Relaxed point defects in Ca2IrCu (R3m)

Each is one defect in a periodic cell, named by the atoms that it adds and removes. Nearby atoms may have rearranged, and its site needn't be the most stable one. Unless it was free, the lattice is the bulk crystal's, which may come from another functional.

One Ca vacancy (Ca23Cu12Ir12), relaxed in r2SCAN+rVV10:
47
Lattice="-8.333 2.4055 -7.1012 -2.0833 -8.4194 -7.1012 10.4163 -22.8526 14.2024" pbc="T T T"
Ca -4.19 -12.057 -7.163
Ca -6.287 -8.425 -7.163
Cu -2.082 -10.781 -5.477
Cu -4.128 -7.238 -5.477
Ir -2.077 -13.2 -5.382
Ir -4.178 -9.629 -5.412
Ir -2.084 -5.998 -5.42
Ir -6.236 1.194 -5.42
Ir -4.156 -16.833 -5.266
Cu -4.156 -14.422 -5.302
Cu -6.25 -3.608 -5.347
Ir -4.165 -2.405 -5.348
Ca -2.082 -8.419 -3.67
Ca -4.131 -11.964 -3.574
Ca -0.031 -11.979 -3.581
Ca -4.139 -4.863 -3.581
Ca -2.039 -15.61 -3.544
Ca 0.022 -21.637 0.002
Ca 2.097 -18.06 0.008
Ca 0.004 -14.431 -0.038
Ca -2.092 -10.804 0.008
Ca -0.01 -7.223 -0.026
Cu 2.041 -27.688 1.601
Ir 2.113 -8.429 1.72
Ir 2.087 -22.847 1.817
Ir 0.007 -19.244 1.817
Cu -0.009 -16.835 1.782
Ir 2.081 -15.64 1.766
Cu 2.083 -13.231 1.771
Ir -0.004 -12.028 1.766
Cu 0.015 -9.619 1.799
Cu 2.09 -20.443 1.862
Ca 4.08 -28.853 3.52
Ca 2.052 -25.34 3.52
Ca 2.157 -10.826 3.528
Ca 4.205 -21.673 3.6
Ca 2.082 -17.997 3.6
Ca -0.002 -14.434 3.556
Ca 6.245 -27.632 7.033
Ca 4.192 -24.075 7.033
Ca 6.299 -20.465 7.04
Ca 4.175 -16.787 7.04
Ir 6.221 -18.058 8.808
Cu 8.336 -26.458 8.887
Cu 6.254 -22.852 8.887
Cu 6.248 -15.646 8.884
Ca 8.3 -24.074 10.696

One Ir vacancy (Ca24Cu12Ir11), relaxed in r2SCAN+rVV10:
47
Lattice="-8.333 2.4055 -7.1012 -2.0833 -8.4194 -7.1012 10.4163 -22.8526 14.2024" pbc="T T T"
Ca -4.172 -12.052 -7.112
Ca -6.274 -8.412 -7.112
Cu -4.168 -14.496 -5.305
Ir -2.105 -13.269 -5.32
Cu -2.093 -10.847 -5.313
Ir -4.178 -9.629 -5.326
Cu -4.191 -7.214 -5.313
Ir -2.104 -6.005 -5.322
Cu -6.219 -3.59 -5.306
Ir -4.128 -2.383 -5.323
Ir -6.253 1.18 -5.322
Ca -1.995 -15.585 -3.495
Ca -4.167 -12.051 -3.52
Ca 0.023 -12.027 -3.526
Ca -2.105 -8.432 -3.518
Ca -4.154 -4.792 -3.526
Ca 0.041 -21.626 -0.022
Ca 2.01 -17.984 -0.034
Ca -0.009 -14.439 0
Ca -2.07 -10.917 -0.034
Ca 0.08 -7.17 -0.023
Ca -0.012 -0.007 -0.013
Cu 2.049 -27.684 1.797
Ir 2.115 -22.801 1.775
Cu 2.165 -20.4 1.789
Ir 0.06 -19.243 1.775
Cu -0.016 -16.83 1.79
Ir 2.103 -15.66 1.785
Cu 2.069 -13.239 1.797
Ir -0.011 -11.998 1.785
Cu -0.055 -9.592 1.796
Ir 2.039 -8.419 1.781
Ca 4.16 -28.866 3.579
Ca 2.081 -25.264 3.579
Ca 4.174 -21.742 3.607
Ca 2.007 -17.989 3.607
Ca -0.02 -14.445 3.58
Ca 2.063 -10.814 3.581
Ca 6.254 -27.645 7.096
Ca 4.185 -24.061 7.096
Ca 6.234 -20.44 7.085
Ca 4.165 -16.856 7.085
Cu 8.369 -26.446 8.886
Cu 6.28 -22.829 8.886
Ir 6.217 -18.061 8.881
Cu 6.25 -15.654 8.892
Ca 8.374 -24.032 10.683

One Cu vacancy (Ca24Cu11Ir12), relaxed in r2SCAN+rVV10:
47
Lattice="-8.333 2.4055 -7.1012 -2.0833 -8.4194 -7.1012 10.4163 -22.8526 14.2024" pbc="T T T"
Ca -4.103 -11.975 -7.1
Ca -6.172 -8.391 -7.1
Ir -4.129 -16.817 -5.317
Cu -4.142 -14.401 -5.309
Ir -2.053 -13.196 -5.322
Cu -1.989 -10.791 -5.309
Ir -4.073 -9.568 -5.315
Cu -4.091 -7.152 -5.309
Ir -1.995 -5.932 -5.32
Cu -6.23 -3.597 -5.309
Ir -4.142 -2.391 -5.317
Ir -6.134 1.239 -5.32
Ca -2.055 -15.62 -3.517
Ca -4.095 -11.981 -3.521
Ca 0.045 -12.032 -3.496
Ca -2 -8.371 -3.5
Ca -4.148 -4.77 -3.496
Ca 0.051 -21.621 0
Ca 2.103 -18.003 0
Ca 0.138 -14.353 -0.016
Ca -2.041 -10.827 0
Ca 0.023 -7.203 -0.01
Ir 2.165 -27.617 1.807
Ir 2.16 -22.85 1.791
Cu 2.111 -20.431 1.805
Ir 0.041 -19.179 1.791
Cu -0.018 -16.768 1.805
Ir 2.086 -15.601 1.787
Cu 2.171 -13.18 1.802
Ir 0.032 -12.043 1.787
Cu 0.04 -9.617 1.792
Ir 2.128 -8.41 1.78
Ca 4.218 -28.866 3.626
Ca 2.109 -25.214 3.626
Ca 4.216 -21.652 3.582
Ca 2.106 -17.997 3.582
Ca 0.144 -14.35 3.612
Ca 2.16 -10.787 3.581
Ca 6.267 -27.616 7.069
Ca 4.216 -24.064 7.069
Ca 2.172 -20.396 7.081
Ca 6.303 -20.44 7.067
Ca 4.199 -16.796 7.067
Cu 8.37 -26.401 8.896
Cu 6.32 -22.851 8.896
Cu 6.302 -15.687 8.906
Ca 8.372 -24.033 10.691
